Relaxed structures from a DFT study of an adlayer of NH on Si-terminated ZrSi2(021) (axes c < a < b)

They can include metastable forms and reference structures, such as a clean host or a free molecule. Learned potentials proposed many of the starting structures, and made any amorphous part.

A slab (H8N8Si36Zr18), relaxed in rev-vdW-DF2 with the first 30 atoms held:
70
Lattice="9.9472 0 0 -3.7619 9.2084 0 0 0 25" pbc="T T F"
Si 2.498 0.55 6
Si 4.559 3.619 6
Si 6.621 6.689 6
Si 7.399 1.712 6.352
Si -0.487 4.781 6.352
Si 1.575 7.851 6.352
Zr 9.669 0.187 7.045
Zr 1.783 3.256 7.045
Zr 3.845 6.326 7.045
Zr 4.782 1.242 7.301
Zr 6.844 4.311 7.301
Zr -1.041 7.381 7.301
Si -0.833 2.787 7.994
Si 1.229 5.856 7.994
Si 3.291 8.926 7.994
Si 2.007 0.879 8.345
Si 4.068 3.949 8.345
Si 6.13 7.018 8.345
Si 5.917 2.707 9.291
Si -1.969 5.777 9.291
Si 0.093 8.846 9.291
Si 8.756 0.8 9.642
Si 0.871 3.869 9.642
Si 2.932 6.939 9.642
Zr 3.141 2.345 10.335
Zr 5.202 5.414 10.335
Zr -2.683 8.484 10.335
Zr 6.14 0.33 10.591
Zr 8.202 3.4 10.591
Zr 0.316 6.469 10.591
Si 0.493 1.906 11.322
Si 2.592 4.953 11.34
Si 4.625 7.99 11.298
Si 5.464 3.045 11.647
Si -2.433 6.091 11.612
Si -0.367 9.127 11.559
Si -0.625 4.904 12.686
Si 1.41 7.899 12.699
Si 7.173 1.85 12.771
Si 2.211 2.932 12.897
Si 4.419 5.953 12.985
Si -3.608 9.064 12.957
Zr 4.417 1.334 13.463
Zr -1.317 7.597 13.473
Zr 6.709 4.574 13.706
Zr 3.749 8.566 13.933
Zr 1.741 5.456 14.043
Zr -0.412 2.49 14.118
Si 1.848 0.93 14.386
Si 5.982 7.14 14.518
Si 4.249 3.706 14.793
Si 0.843 8.251 15.212
Si 6.281 1.789 15.3
Si -1.098 5.52 15.276
N 2.301 7.351 15.342
N 0.245 4.422 15.413
N 7.88 1.196 15.456
N 3.043 4.524 15.641
N 0.896 1.547 15.674
N 5.828 3.449 15.734
N -0.588 7.278 15.792
N 4.921 0.692 15.886
H 8.315 0.925 16.346
H 1.389 2.19 16.306
H 0.678 4.23 16.323
H 2.671 7.174 16.284
H -1.278 7.757 16.381
H 4.215 1.134 16.485
H 3.318 5.07 16.463
H 6.102 3.914 16.61

A slab (H10N10Si36Zr18), relaxed in rev-vdW-DF2 with the first 30 atoms held:
74
Lattice="9.9472 0 0 -3.7619 9.2084 0 0 0 25" pbc="T T F"
Si 2.498 0.55 6
Si 4.559 3.619 6
Si 6.621 6.689 6
Si 7.399 1.712 6.352
Si -0.487 4.781 6.352
Si 1.575 7.851 6.352
Zr 9.669 0.187 7.045
Zr 1.783 3.256 7.045
Zr 3.845 6.326 7.045
Zr 4.782 1.242 7.301
Zr 6.844 4.311 7.301
Zr -1.041 7.381 7.301
Si -0.833 2.787 7.994
Si 1.229 5.856 7.994
Si 3.291 8.926 7.994
Si 2.007 0.879 8.345
Si 4.068 3.949 8.345
Si 6.13 7.018 8.345
Si 5.917 2.707 9.291
Si -1.969 5.777 9.291
Si 0.093 8.846 9.291
Si 8.756 0.8 9.642
Si 0.871 3.869 9.642
Si 2.932 6.939 9.642
Zr 3.141 2.345 10.335
Zr 5.202 5.414 10.335
Zr -2.683 8.484 10.335
Zr 6.14 0.33 10.591
Zr 8.202 3.4 10.591
Zr 0.316 6.469 10.591
Si 0.49 1.899 11.32
Si 2.604 4.965 11.348
Si 4.63 7.982 11.351
Si -0.337 9.129 11.534
Si 5.456 3.014 11.618
Si -2.434 6.075 11.614
Si 7.193 1.818 12.733
Si -0.671 4.917 12.732
Si 1.459 7.915 12.688
Si 2.195 2.958 12.882
Si -3.599 9.149 12.893
Si 4.433 5.957 13.004
Zr 4.414 1.332 13.439
Zr -1.273 7.659 13.425
Zr 6.623 4.45 13.651
Zr 1.742 5.505 14.034
Zr 3.79 8.575 14.032
Zr -0.435 2.506 14.128
Si 1.842 0.973 14.372
Si 4.128 3.688 14.739
Si 6.333 6.995 14.692
Si 0.888 8.295 15.187
Si 6.24 1.786 15.273
Si -1.002 5.797 15.268
N 2.294 7.342 15.35
N 7.866 1.316 15.485
N 0.048 4.468 15.486
N 2.951 4.508 15.633
N 5.141 7.768 15.62
N 0.89 1.55 15.683
N 5.68 3.404 15.694
N 7.237 5.705 15.671
N 4.91 0.714 15.879
N -0.532 7.443 15.86
H 1.381 2.19 16.321
H 2.724 7.184 16.269
H 5.527 8.479 16.255
H 8.253 1.076 16.405
H 0.527 4.296 16.377
H 3.276 5.076 16.423
H 4.209 1.135 16.497
H -1.2 7.938 16.46
H 5.872 3.828 16.609
H 6.905 5.399 16.593

A slab (H10N10Si36Zr18), relaxed in rev-vdW-DF2 with the first 30 atoms held:
74
Lattice="9.9472 0 0 -3.7619 9.2084 0 0 0 25" pbc="T T F"
Si 2.498 0.55 6
Si 4.559 3.619 6
Si 6.621 6.689 6
Si 7.399 1.712 6.352
Si -0.487 4.781 6.352
Si 1.575 7.851 6.352
Zr 9.669 0.187 7.045
Zr 1.783 3.256 7.045
Zr 3.845 6.326 7.045
Zr 4.782 1.242 7.301
Zr 6.844 4.311 7.301
Zr -1.041 7.381 7.301
Si -0.833 2.787 7.994
Si 1.229 5.856 7.994
Si 3.291 8.926 7.994
Si 2.007 0.879 8.345
Si 4.068 3.949 8.345
Si 6.13 7.018 8.345
Si 5.917 2.707 9.291
Si -1.969 5.777 9.291
Si 0.093 8.846 9.291
Si 8.756 0.8 9.642
Si 0.871 3.869 9.642
Si 2.932 6.939 9.642
Zr 3.141 2.345 10.335
Zr 5.202 5.414 10.335
Zr -2.683 8.484 10.335
Zr 6.14 0.33 10.591
Zr 8.202 3.4 10.591
Zr 0.316 6.469 10.591
Si 0.491 1.899 11.32
Si 2.604 4.965 11.349
Si 4.63 7.982 11.352
Si -0.337 9.129 11.534
Si 5.456 3.014 11.618
Si -2.433 6.075 11.613
Si 7.194 1.818 12.732
Si -0.67 4.917 12.732
Si 1.459 7.915 12.688
Si 2.195 2.959 12.883
Si -3.599 9.148 12.893
Si 4.432 5.958 13.005
Zr 4.414 1.331 13.438
Zr -1.273 7.659 13.423
Zr 6.624 4.45 13.651
Zr 1.74 5.506 14.036
Zr 3.79 8.577 14.032
Zr -0.435 2.506 14.128
Si 1.842 0.972 14.37
Si 4.129 3.688 14.738
Si 6.333 6.997 14.69
Si 0.887 8.296 15.187
Si 6.24 1.786 15.273
Si -1.004 5.799 15.268
N 2.295 7.343 15.351
N 7.866 1.316 15.486
N 0.045 4.47 15.488
N 2.95 4.508 15.633
N 5.142 7.773 15.617
N 0.891 1.551 15.682
N 5.68 3.404 15.693
N 7.236 5.706 15.671
N 4.908 0.714 15.878
N -0.534 7.446 15.859
H 1.383 2.192 16.318
H 2.725 7.191 16.271
H 5.529 8.48 16.255
H 8.251 1.081 16.408
H 0.521 4.295 16.381
H 3.279 5.078 16.419
H 4.207 1.136 16.496
H -1.202 7.941 16.46
H 5.876 3.828 16.607
H 6.903 5.399 16.592

A slab (H10N10Si36Zr18), relaxed in rev-vdW-DF2 with the first 30 atoms held:
74
Lattice="9.9472 0 0 -3.7619 9.2084 0 0 0 25" pbc="T T F"
Si 2.498 0.55 6
Si 4.559 3.619 6
Si 6.621 6.689 6
Si 7.399 1.712 6.352
Si -0.487 4.781 6.352
Si 1.575 7.851 6.352
Zr 9.669 0.187 7.045
Zr 1.783 3.256 7.045
Zr 3.845 6.326 7.045
Zr 4.782 1.242 7.301
Zr 6.844 4.311 7.301
Zr -1.041 7.381 7.301
Si -0.833 2.787 7.994
Si 1.229 5.856 7.994
Si 3.291 8.926 7.994
Si 2.007 0.879 8.345
Si 4.068 3.949 8.345
Si 6.13 7.018 8.345
Si 5.917 2.707 9.291
Si -1.969 5.777 9.291
Si 0.093 8.846 9.291
Si 8.756 0.8 9.642
Si 0.871 3.869 9.642
Si 2.932 6.939 9.642
Zr 3.141 2.345 10.335
Zr 5.202 5.414 10.335
Zr -2.683 8.484 10.335
Zr 6.14 0.33 10.591
Zr 8.202 3.4 10.591
Zr 0.316 6.469 10.591
Si 0.49 1.899 11.32
Si 2.603 4.965 11.348
Si 4.629 7.982 11.352
Si -0.337 9.129 11.534
Si 5.456 3.014 11.618
Si -2.433 6.075 11.613
Si 7.194 1.818 12.732
Si -0.67 4.917 12.732
Si 1.459 7.915 12.688
Si 2.194 2.959 12.883
Si -3.599 9.148 12.893
Si 4.434 5.958 13.005
Zr 4.414 1.332 13.438
Zr -1.273 7.659 13.423
Zr 6.624 4.45 13.651
Zr 1.741 5.505 14.036
Zr 3.79 8.577 14.032
Zr -0.435 2.506 14.127
Si 1.842 0.972 14.37
Si 4.129 3.688 14.738
Si 6.332 6.996 14.689
Si 0.887 8.296 15.186
Si 6.239 1.787 15.272
Si -1.004 5.798 15.267
N 2.294 7.343 15.35
N 7.865 1.316 15.486
N 0.046 4.47 15.487
N 2.951 4.508 15.633
N 5.142 7.772 15.617
N 0.89 1.552 15.682
N 5.679 3.404 15.694
N 7.236 5.706 15.671
N 4.908 0.715 15.878
N -0.534 7.445 15.858
H 1.382 2.193 16.317
H 2.722 7.19 16.271
H 5.529 8.482 16.252
H 8.251 1.081 16.407
H 0.521 4.296 16.38
H 3.279 5.077 16.421
H 4.205 1.136 16.495
H -1.201 7.941 16.46
H 5.874 3.828 16.609
H 6.903 5.4 16.594

A slab (H10N10Si36Zr18), relaxed in rev-vdW-DF2 with the first 30 atoms held:
74
Lattice="9.9472 0 0 -3.7619 9.2084 0 0 0 25" pbc="T T F"
Si 2.498 0.55 6
Si 4.559 3.619 6
Si 6.621 6.689 6
Si 7.399 1.712 6.352
Si -0.487 4.781 6.352
Si 1.575 7.851 6.352
Zr 9.669 0.187 7.045
Zr 1.783 3.256 7.045
Zr 3.845 6.326 7.045
Zr 4.782 1.242 7.301
Zr 6.844 4.311 7.301
Zr -1.041 7.381 7.301
Si -0.833 2.787 7.994
Si 1.229 5.856 7.994
Si 3.291 8.926 7.994
Si 2.007 0.879 8.345
Si 4.068 3.949 8.345
Si 6.13 7.018 8.345
Si 5.917 2.707 9.291
Si -1.969 5.777 9.291
Si 0.093 8.846 9.291
Si 8.756 0.8 9.642
Si 0.871 3.869 9.642
Si 2.932 6.939 9.642
Zr 3.141 2.345 10.335
Zr 5.202 5.414 10.335
Zr -2.683 8.484 10.335
Zr 6.14 0.33 10.591
Zr 8.202 3.4 10.591
Zr 0.316 6.469 10.591
Si 0.533 1.893 11.408
Si 2.595 4.935 11.382
Si 4.638 8.003 11.408
Si 5.46 3.009 11.595
Si -2.424 6.068 11.57
Si -0.356 9.151 11.571
Si 7.288 1.774 12.594
Si -0.641 4.896 12.734
Si 1.394 7.931 12.734
Si -3.615 9.128 12.926
Si 2.254 2.924 12.983
Si 4.341 6.04 12.981
Zr -1.371 7.587 13.41
Zr 4.511 1.386 13.471
Zr 6.607 4.488 13.469
Zr 1.735 5.509 14.049
Zr -0.459 2.472 14.154
Zr 3.704 8.67 14.156
Si 2.154 0.799 14.742
Si 6.201 6.846 14.722
Si 6.626 2.222 15.029
Si 4.308 3.7 15.008
Si -1.18 5.528 15.197
Si 0.603 8.184 15.194
N 7.987 1.278 15.516
N 0.018 4.35 15.482
N 2.141 7.506 15.471
N 0.937 1.555 15.646
N 3.034 4.609 15.644
N 5.051 7.698 15.634
N 3.745 0.561 15.657
N 7.066 5.498 15.653
N -0.724 7.148 15.778
N 5.476 2.985 16.182
H 4.088 1.129 16.439
H 1.263 2.149 16.417
H 0.454 4.245 16.405
H 6.663 4.965 16.431
H 2.49 7.276 16.407
H -1.395 7.598 16.407
H 5.449 8.31 16.355
H 8.333 1.158 16.471
H 3.224 5.148 16.495
H 5.478 2.992 17.211

A slab (H12N12Si36Zr18), relaxed in rev-vdW-DF2 with the first 30 atoms held:
78
Lattice="9.9472 0 0 -3.7619 9.2084 0 0 0 25" pbc="T T F"
Si 2.498 0.55 6
Si 4.559 3.619 6
Si 6.621 6.689 6
Si 7.399 1.712 6.352
Si -0.487 4.781 6.352
Si 1.575 7.851 6.352
Zr 9.669 0.187 7.045
Zr 1.783 3.256 7.045
Zr 3.845 6.326 7.045
Zr 4.782 1.242 7.301
Zr 6.844 4.311 7.301
Zr -1.041 7.381 7.301
Si -0.833 2.787 7.994
Si 1.229 5.856 7.994
Si 3.291 8.926 7.994
Si 2.007 0.879 8.345
Si 4.068 3.949 8.345
Si 6.13 7.018 8.345
Si 5.917 2.707 9.291
Si -1.969 5.777 9.291
Si 0.093 8.846 9.291
Si 8.756 0.8 9.642
Si 0.871 3.869 9.642
Si 2.932 6.939 9.642
Zr 3.141 2.345 10.335
Zr 5.202 5.414 10.335
Zr -2.683 8.484 10.335
Zr 6.14 0.33 10.591
Zr 8.202 3.4 10.591
Zr 0.316 6.469 10.591
Si 0.512 1.838 11.34
Si 4.572 7.959 11.304
Si 2.542 4.96 11.366
Si 5.515 2.986 11.522
Si -0.393 9.156 11.612
Si -2.475 6.086 11.684
Si 7.328 1.78 12.66
Si 1.37 8 12.667
Si -0.739 4.91 12.783
Si 2.239 3.024 12.918
Si 4.219 6.014 12.876
Si -3.559 8.895 12.927
Zr 4.627 1.486 13.428
Zr 6.333 4.263 13.587
Zr -1.254 7.638 13.701
Zr -0.292 2.388 13.908
Zr 3.774 8.568 14.005
Zr 1.586 5.729 14.135
N 1.058 0.33 14.492
Si 6.172 6.656 14.711
N 4.728 3.287 14.903
Si 2.617 0.924 15.1
Si 3.044 3.582 15.155
Si -1.536 4.848 15.204
H -3.315 9.132 15.234
N 8.39 1.209 15.321
N 0.069 4.324 15.404
N 2.162 7.657 15.436
Si 6.859 1.966 15.458
N -2.151 6.457 15.618
N 5.132 7.671 15.586
Si 1.275 9.15 15.602
H 5.006 3.066 15.873
N 7.2 3.7 15.886
N 2.753 5.076 15.888
H 3.61 5.646 15.916
N -0.426 8.77 15.993
N 2.26 2.318 16.067
H 8.76 0.799 16.187
H 0.433 4.059 16.327
H 2.551 7.277 16.308
H 6.51 4.166 16.484
H -1.941 6.906 16.517
H 4.891 7.515 16.568
N 5.836 1.156 16.653
H -0.729 8.363 16.888
H 2.226 2.369 17.085
H 6.106 1.062 17.638

A slab (H12N12Si36Zr18), relaxed in rev-vdW-DF2 with the first 30 atoms held:
78
Lattice="9.9472 0 0 -3.7619 9.2084 0 0 0 25" pbc="T T F"
Si 2.498 0.55 6
Si 4.559 3.619 6
Si 6.621 6.689 6
Si 7.399 1.712 6.352
Si -0.487 4.781 6.352
Si 1.575 7.851 6.352
Zr 9.669 0.187 7.045
Zr 1.783 3.256 7.045
Zr 3.845 6.326 7.045
Zr 4.782 1.242 7.301
Zr 6.844 4.311 7.301
Zr -1.041 7.381 7.301
Si -0.833 2.787 7.994
Si 1.229 5.856 7.994
Si 3.291 8.926 7.994
Si 2.007 0.879 8.345
Si 4.068 3.949 8.345
Si 6.13 7.018 8.345
Si 5.917 2.707 9.291
Si -1.969 5.777 9.291
Si 0.093 8.846 9.291
Si 8.756 0.8 9.642
Si 0.871 3.869 9.642
Si 2.932 6.939 9.642
Zr 3.141 2.345 10.335
Zr 5.202 5.414 10.335
Zr -2.683 8.484 10.335
Zr 6.14 0.33 10.591
Zr 8.202 3.4 10.591
Zr 0.316 6.469 10.591
Si 4.59 7.974 11.237
Si 0.523 1.838 11.262
Si 2.54 4.942 11.352
Si 5.491 3.033 11.542
Si -2.412 6.053 11.664
Si -0.432 9.194 11.678
Si 7.264 1.789 12.656
Si -0.589 4.76 12.666
Si 1.366 8.076 12.692
Si 4.282 6.079 12.835
Si 2.185 3.033 12.917
Si -3.605 8.95 12.865
Zr 4.642 1.606 13.526
Zr 6.506 4.385 13.561
Zr -0.36 2.253 13.824
Zr -1.31 7.547 13.772
Zr 3.789 8.543 13.957
Zr 1.584 5.838 14.083
Si 6.003 6.894 14.378
N 1.034 0.449 14.501
N 4.704 3.627 14.714
Si 2.585 1 15.104
Si 3.015 3.649 15.116
H 0.455 0.01 15.238
Si 6.875 2.138 15.248
Si -1.141 4.468 15.24
N 8.206 1.078 15.308
N -0.504 6.064 15.29
Si 1.089 8.946 15.326
N 2.18 7.67 15.409
N 4.982 7.479 15.617
N 0.019 3.33 15.718
H 5.106 3.662 15.661
N 2.61 5.13 15.805
N 7.218 3.831 15.86
N -0.559 8.729 15.908
N 5.502 1.291 15.988
H 3.426 5.709 16.055
H 8.537 0.811 16.243
N 2.662 2.329 16.215
H -0.159 6.383 16.203
H 2.615 7.41 16.299
H 4.766 1.815 16.487
H -0.267 2.746 16.51
H 5.351 7.913 16.468
H 6.669 4.309 16.585
H -0.841 8.355 16.823
H 1.937 2.57 16.894

A slab (H12N12Si36Zr18), relaxed in rev-vdW-DF2 with the first 30 atoms held:
78
Lattice="9.9472 0 0 -3.7619 9.2084 0 0 0 25" pbc="T T F"
Si 2.498 0.55 6
Si 4.559 3.619 6
Si 6.621 6.689 6
Si 7.399 1.712 6.352
Si -0.487 4.781 6.352
Si 1.575 7.851 6.352
Zr 9.669 0.187 7.045
Zr 1.783 3.256 7.045
Zr 3.845 6.326 7.045
Zr 4.782 1.242 7.301
Zr 6.844 4.311 7.301
Zr -1.041 7.381 7.301
Si -0.833 2.787 7.994
Si 1.229 5.856 7.994
Si 3.291 8.926 7.994
Si 2.007 0.879 8.345
Si 4.068 3.949 8.345
Si 6.13 7.018 8.345
Si 5.917 2.707 9.291
Si -1.969 5.777 9.291
Si 0.093 8.846 9.291
Si 8.756 0.8 9.642
Si 0.871 3.869 9.642
Si 2.932 6.939 9.642
Zr 3.141 2.345 10.335
Zr 5.202 5.414 10.335
Zr -2.683 8.484 10.335
Zr 6.14 0.33 10.591
Zr 8.202 3.4 10.591
Zr 0.316 6.469 10.591
Si 0.523 1.84 11.26
Si 4.581 7.989 11.272
Si 2.529 4.926 11.351
Si 5.499 3.031 11.563
Si -2.455 6.033 11.632
Si -0.397 9.184 11.654
Si 7.302 1.823 12.656
Si -0.645 4.795 12.681
Si 1.366 8.012 12.692
Si 2.274 2.987 12.928
Si 4.176 6.088 12.864
Si -3.558 8.948 12.936
Zr 4.717 1.505 13.526
Zr -1.343 7.472 13.545
Zr 6.449 4.368 13.617
Zr -0.28 2.296 13.816
Zr 3.791 8.643 14.068
Zr 1.449 5.887 14.449
Si 5.933 6.881 14.355
N 1.275 0.206 14.587
N 4.823 3.4 14.928
Si 3.104 3.594 15.111
Si -1.217 4.828 15.168
Si 2.756 0.863 15.318
N 8.437 1.266 15.327
N 0.243 3.947 15.278
H -3.138 9.029 15.308
N -0.688 6.457 15.404
Si 6.954 2.103 15.504
N 2.203 7.816 15.595
N 5.188 7.751 15.631
N 2.817 5.123 15.844
Si 5.116 0.126 15.875
H 5.09 3.243 15.915
N 7.359 3.893 15.873
H 3.678 5.679 15.927
N 2.404 2.369 16.129
H 8.826 0.836 16.174
H 0.585 3.603 16.183
H -0.612 7.08 16.226
H 2.645 7.441 16.446
H 6.707 4.389 16.491
H 4.918 7.306 16.512
N -0.26 9.054 16.569
N 6.003 1.381 16.793
H 2.572 2.458 17.134
H -0.484 9.154 17.564
H 6.277 1.37 17.78

A slab (H12N12Si36Zr18), relaxed in rev-vdW-DF2 with the first 30 atoms held:
78
Lattice="9.9472 0 0 -3.7619 9.2084 0 0 0 25" pbc="T T F"
Si 2.498 0.55 6
Si 4.559 3.619 6
Si 6.621 6.689 6
Si 7.399 1.712 6.352
Si -0.487 4.781 6.352
Si 1.575 7.851 6.352
Zr 9.669 0.187 7.045
Zr 1.783 3.256 7.045
Zr 3.845 6.326 7.045
Zr 4.782 1.242 7.301
Zr 6.844 4.311 7.301
Zr -1.041 7.381 7.301
Si -0.833 2.787 7.994
Si 1.229 5.856 7.994
Si 3.291 8.926 7.994
Si 2.007 0.879 8.345
Si 4.068 3.949 8.345
Si 6.13 7.018 8.345
Si 5.917 2.707 9.291
Si -1.969 5.777 9.291
Si 0.093 8.846 9.291
Si 8.756 0.8 9.642
Si 0.871 3.869 9.642
Si 2.932 6.939 9.642
Zr 3.141 2.345 10.335
Zr 5.202 5.414 10.335
Zr -2.683 8.484 10.335
Zr 6.14 0.33 10.591
Zr 8.202 3.4 10.591
Zr 0.316 6.469 10.591
Si 4.584 7.968 11.248
Si 0.517 1.831 11.282
Si 2.522 4.928 11.325
Si 5.505 3.014 11.531
Si -2.426 6.076 11.652
Si -0.426 9.158 11.69
Si 7.321 1.778 12.651
Si -0.655 4.871 12.719
Si 1.352 8.02 12.728
Si 4.201 6.041 12.833
Si 2.238 3.015 12.916
Si -3.573 8.951 12.884
Zr 4.681 1.585 13.511
Zr 6.484 4.372 13.533
Zr -0.312 2.332 13.82
Zr -1.359 7.437 13.931
Zr 3.811 8.546 13.954
Zr 1.608 5.692 14.113
Si 5.921 6.837 14.331
N 1.036 0.422 14.492
N 4.735 3.579 14.712
Si 2.597 0.998 15.04
H 0.444 0.024 15.242
Si 6.941 2.097 15.216
Si 3.074 3.669 15.16
Si -1.342 4.723 15.228
N 8.331 1.128 15.312
N 0.191 3.976 15.335
Si 1.139 8.901 15.293
N 2.173 7.582 15.395
H 5.172 3.6 15.642
N 4.992 7.481 15.6
N -1.389 6.321 15.81
N 5.567 1.239 15.941
N 7.237 3.743 15.862
N 2.7 5.109 15.942
N -0.499 8.776 15.873
H 3.529 5.721 16.017
N 2.589 2.319 16.149
H 8.647 0.873 16.255
H 0.567 3.808 16.274
H 2.596 7.32 16.29
H 4.855 1.759 16.472
H -0.669 6.504 16.517
H 5.405 7.851 16.459
H 6.687 4.19 16.606
H -0.806 8.411 16.781
H 2.123 2.447 17.046

A slab (H14N14Si36Zr18), relaxed in rev-vdW-DF2 with the first 30 atoms held:
82
Lattice="9.9472 0 0 -3.7619 9.2084 0 0 0 25" pbc="T T F"
Si 2.498 0.55 6
Si 4.559 3.619 6
Si 6.621 6.689 6
Si 7.399 1.712 6.352
Si -0.487 4.781 6.352
Si 1.575 7.851 6.352
Zr 9.669 0.187 7.045
Zr 1.783 3.256 7.045
Zr 3.845 6.326 7.045
Zr 4.782 1.242 7.301
Zr 6.844 4.311 7.301
Zr -1.041 7.381 7.301
Si -0.833 2.787 7.994
Si 1.229 5.856 7.994
Si 3.291 8.926 7.994
Si 2.007 0.879 8.345
Si 4.068 3.949 8.345
Si 6.13 7.018 8.345
Si 5.917 2.707 9.291
Si -1.969 5.777 9.291
Si 0.093 8.846 9.291
Si 8.756 0.8 9.642
Si 0.871 3.869 9.642
Si 2.932 6.939 9.642
Zr 3.141 2.345 10.335
Zr 5.202 5.414 10.335
Zr -2.683 8.484 10.335
Zr 6.14 0.33 10.591
Zr 8.202 3.4 10.591
Zr 0.316 6.469 10.591
Si 0.538 1.863 11.303
Si 4.585 7.991 11.258
Si 2.533 4.935 11.354
Si 5.514 3.098 11.549
Si -2.394 6.019 11.717
Si -0.469 9.152 11.662
Si 7.194 1.865 12.63
Si -0.578 4.721 12.7
Si 1.303 8.044 12.657
Si 4.253 6.092 12.828
Si 2.222 3.038 12.939
Si -3.607 8.927 12.921
Zr 4.593 1.553 13.376
Zr 6.539 4.334 13.782
Zr -0.402 2.229 13.91
Zr -1.265 7.509 13.89
Zr 3.609 8.688 13.993
Zr 1.643 5.849 14.127
Si 5.76 7.003 14.402
N 1.096 0.386 14.539
N 4.891 3.299 14.853
N 7.168 6.258 15.031
Si 2.667 0.986 15.151
Si 3.228 3.581 15.204
N 8.168 1.091 15.322
N -0.24 6.006 15.315
H -3.211 9.176 15.316
Si -1.069 4.464 15.373
N 2.118 7.727 15.443
Si 5.034 0.021 15.623
N 4.775 7.58 15.613
H 5.264 2.791 15.675
N 0.045 3.236 15.729
N 2.854 5.139 15.693
H 8.831 0.545 15.891
N 7.338 3.725 15.983
H 3.636 5.76 15.96
N -0.451 8.757 15.96
H 7.207 6.275 16.059
N 2.66 2.327 16.245
H 0.078 6.402 16.207
H 2.665 7.432 16.257
H 5.039 7.895 16.548
H -0.209 2.769 16.639
H 6.714 4.295 16.567
Si 7.395 1.964 16.657
N 5.802 1.154 16.779
H 1.867 2.579 16.838
H -0.779 8.385 16.863
H 5.264 1.393 17.617
N 8.361 2.143 17.983
H 8.351 1.457 18.738

A slab (H14N14Si36Zr18), relaxed in rev-vdW-DF2 with the first 30 atoms held:
82
Lattice="9.9472 0 0 -3.7619 9.2084 0 0 0 25" pbc="T T F"
Si 2.498 0.55 6
Si 4.559 3.619 6
Si 6.621 6.689 6
Si 7.399 1.712 6.352
Si -0.487 4.781 6.352
Si 1.575 7.851 6.352
Zr 9.669 0.187 7.045
Zr 1.783 3.256 7.045
Zr 3.845 6.326 7.045
Zr 4.782 1.242 7.301
Zr 6.844 4.311 7.301
Zr -1.041 7.381 7.301
Si -0.833 2.787 7.994
Si 1.229 5.856 7.994
Si 3.291 8.926 7.994
Si 2.007 0.879 8.345
Si 4.068 3.949 8.345
Si 6.13 7.018 8.345
Si 5.917 2.707 9.291
Si -1.969 5.777 9.291
Si 0.093 8.846 9.291
Si 8.756 0.8 9.642
Si 0.871 3.869 9.642
Si 2.932 6.939 9.642
Zr 3.141 2.345 10.335
Zr 5.202 5.414 10.335
Zr -2.683 8.484 10.335
Zr 6.14 0.33 10.591
Zr 8.202 3.4 10.591
Zr 0.316 6.469 10.591
Si 4.6 7.985 11.248
Si 0.521 1.866 11.305
Si 2.553 4.943 11.342
Si 5.48 3.067 11.558
Si -2.399 6.017 11.631
Si -0.46 9.184 11.705
Si -0.584 4.75 12.631
Si 7.24 1.857 12.659
Si 1.325 8.071 12.707
Si 4.31 6.066 12.838
Si 2.21 3.036 12.936
Si -3.524 8.939 12.976
Zr 4.646 1.615 13.53
Zr 6.561 4.471 13.671
Zr -1.222 7.155 13.781
Zr -0.375 2.317 13.932
Zr 3.694 8.598 13.902
Zr 1.665 5.765 14.066
Si 5.811 7.092 14.443
N 0.928 0.581 14.577
N 4.713 3.63 14.789
N 7.156 6.215 14.978
Si 2.568 0.913 15.065
N 8.165 1.086 15.23
Si 3.031 3.588 15.228
H 0.396 0.12 15.343
Si 6.81 2.066 15.309
N -0.175 5.811 15.273
Si 1.059 8.851 15.265
N 2.194 7.611 15.351
H 5.098 3.61 15.746
N 4.924 7.799 15.671
N 7.274 3.683 15.813
N -0.609 8.566 15.755
N 0.034 3.144 15.907
N 2.585 5.045 15.907
N 5.44 1.184 15.973
H 7.347 6.137 16.008
H 8.493 0.59 16.072
H 0.04 6.42 16.078
N 2.728 2.195 16.244
H 2.607 7.312 16.237
Si -0.945 4.505 16.255
H 6.643 4.208 16.431
H 4.54 7.143 16.36
H 4.694 1.678 16.496
H -0.195 2.386 16.563
H -0.902 8.132 16.646
H 1.936 5.039 16.7
H 1.979 2.379 16.92
N -1.342 5.413 17.586
H -1.775 4.992 18.411

A slab (H14N14Si36Zr18), relaxed in rev-vdW-DF2 with the first 30 atoms held:
82
Lattice="9.9472 0 0 -3.7619 9.2084 0 0 0 25" pbc="T T F"
Si 2.498 0.55 6
Si 4.559 3.619 6
Si 6.621 6.689 6
Si 7.399 1.712 6.352
Si -0.487 4.781 6.352
Si 1.575 7.851 6.352
Zr 9.669 0.187 7.045
Zr 1.783 3.256 7.045
Zr 3.845 6.326 7.045
Zr 4.782 1.242 7.301
Zr 6.844 4.311 7.301
Zr -1.041 7.381 7.301
Si -0.833 2.787 7.994
Si 1.229 5.856 7.994
Si 3.291 8.926 7.994
Si 2.007 0.879 8.345
Si 4.068 3.949 8.345
Si 6.13 7.018 8.345
Si 5.917 2.707 9.291
Si -1.969 5.777 9.291
Si 0.093 8.846 9.291
Si 8.756 0.8 9.642
Si 0.871 3.869 9.642
Si 2.932 6.939 9.642
Zr 3.141 2.345 10.335
Zr 5.202 5.414 10.335
Zr -2.683 8.484 10.335
Zr 6.14 0.33 10.591
Zr 8.202 3.4 10.591
Zr 0.316 6.469 10.591
Si 0.538 1.868 11.315
Si 2.536 4.94 11.34
Si 4.583 7.982 11.267
Si 5.511 3.098 11.547
Si -2.399 6.011 11.715
Si -0.468 9.155 11.664
Si 7.191 1.876 12.631
Si 1.311 8.048 12.649
Si -0.583 4.727 12.715
Si 4.255 6.044 12.847
Si 2.223 3.042 12.936
Si -3.589 8.938 12.926
Zr 4.596 1.557 13.377
Zr 6.514 4.338 13.789
Zr -0.404 2.227 13.944
Zr -1.229 7.475 13.883
Zr 3.622 8.695 13.971
Zr 1.673 5.856 14.098
Si 5.803 7.028 14.358
N 1.084 0.389 14.55
N 4.83 3.325 14.85
N 7.178 6.227 15.019
Si 2.671 0.96 15.135
N 8.13 1.129 15.306
Si 3.172 3.575 15.26
N -0.204 5.99 15.326
H -3.233 9.169 15.323
Si -1.08 4.471 15.384
N 2.181 7.723 15.43
Si 5.062 0.007 15.611
N 4.963 7.791 15.588
H 5.224 2.831 15.672
H 8.697 0.439 15.843
N 0.018 3.23 15.77
N 2.74 5.094 15.818
N -0.423 8.724 15.925
N 7.308 3.736 15.973
H 7.187 6.305 16.045
H 0.041 6.422 16.224
H 2.689 7.379 16.249
N 2.651 2.27 16.27
H 4.582 7.209 16.34
Si 7.372 1.984 16.645
H 6.698 4.315 16.563
H -0.284 2.758 16.67
H 2.179 5.095 16.676
N 5.791 1.153 16.775
H 1.809 2.477 16.813
H -0.755 8.359 16.83
H 5.234 1.389 17.601
N 8.316 2.204 17.988
H 8.394 1.447 18.671
